Relaxed structures: Si0.5Ge0.5/Si0.75Ge0.25 on Si0.75Ge0.25(001)

Each layer is strained to the substrate's lattice, and an alloy is one quasirandom cell.

A superlattice of the two layers (Ge33Si63), relaxed in r2SCAN:
96
Lattice="7.7584 0 0 0 7.7584 0 0 0 33.132" pbc="T T T"
Ge 3.867 0.002 0.688
Si 0.005 3.9 0.706
Si 3.874 3.876 0.666
Ge 0.011 7.734 0.732
Si 1.952 3.9 2.04
Si 5.807 3.862 2.028
Si 5.805 0.017 2.09
Si 1.953 7.738 2.113
Ge 1.964 1.959 3.447
Si 5.793 1.957 3.42
Si 1.971 5.799 3.436
Ge 5.788 5.802 3.44
Si 3.912 1.971 4.828
Ge 7.721 1.972 4.838
Ge 0.032 5.786 4.836
Si 3.851 5.787 4.836
Ge 3.88 0.002 6.195
Si 3.881 3.877 6.199
Ge 7.757 0 6.257
Si 7.757 3.879 6.254
Ge 1.955 3.847 7.618
Ge 5.804 3.91 7.619
Ge 1.958 0.033 7.679
Ge 5.801 7.727 7.681
Si 1.971 1.96 9.074
Ge 5.789 1.959 9.072
Ge 1.97 5.801 9.072
Si 5.787 5.798 9.072
Ge 0.031 1.974 10.465
Si 3.853 1.974 10.465
Si 3.908 5.785 10.463
Ge 7.725 5.785 10.465
Ge 3.883 0 11.827
Si 3.88 3.88 11.845
Ge 7.755 0 11.886
Si 7.757 3.879 11.897
Si 5.805 3.849 13.22
Si 1.954 3.911 13.215
Si 1.957 7.727 13.238
Si 5.801 0.031 13.254
Ge 1.972 1.94 14.583
Si 5.788 1.947 14.615
Si 1.968 5.819 14.601
Ge 5.79 5.813 14.6
Si 3.891 1.942 16.003
Ge 7.745 1.938 16
Ge 0.029 5.822 16.007
Si 3.852 5.819 15.998
Si 3.848 3.883 17.34
Si 3.875 7.756 17.349
Si 0.003 0.004 17.408
Si 0.031 3.877 17.387
Si 1.958 0.002 18.735
Si 5.8 0.012 18.72
Si 1.952 3.879 18.742
Ge 5.807 3.867 18.714
Si 1.975 1.936 20.084
Si 5.781 1.919 20.09
Si 1.95 5.823 20.1
Ge 5.808 5.842 20.138
Ge 7.757 1.93 21.434
Si 3.878 1.955 21.471
Si 0.034 5.828 21.471
Si 3.845 5.803 21.502
Si 3.855 3.871 22.846
Ge 3.877 0.007 22.875
Ge 0.025 3.896 22.86
Ge 0.003 7.741 22.891
Si 1.968 3.853 24.245
Si 1.944 0.025 24.266
Ge 5.789 3.883 24.263
Si 5.815 7.755 24.285
Si 1.944 1.938 25.618
Si 5.815 1.918 25.645
Ge 1.947 5.82 25.623
Si 5.812 5.841 25.652
Si 0.011 1.936 26.977
Si 3.869 1.93 26.987
Si 3.896 5.828 27.014
Si 7.741 5.823 27.005
Si 0.023 3.871 28.324
Si 3.856 3.875 28.324
Si 0.005 0.008 28.354
Si 3.874 0.004 28.362
Si 5.819 0.027 29.7
Ge 5.818 3.848 29.687
Si 1.941 3.883 29.697
Si 1.939 7.753 29.72
Si 1.96 1.946 31.046
Si 5.798 1.919 31.086
Si 1.936 5.81 31.077
Ge 5.823 5.838 31.09
Ge 0.012 1.959 32.441
Si 3.867 1.957 32.426
Si 3.855 5.799 32.445
Si 0.025 5.799 32.461
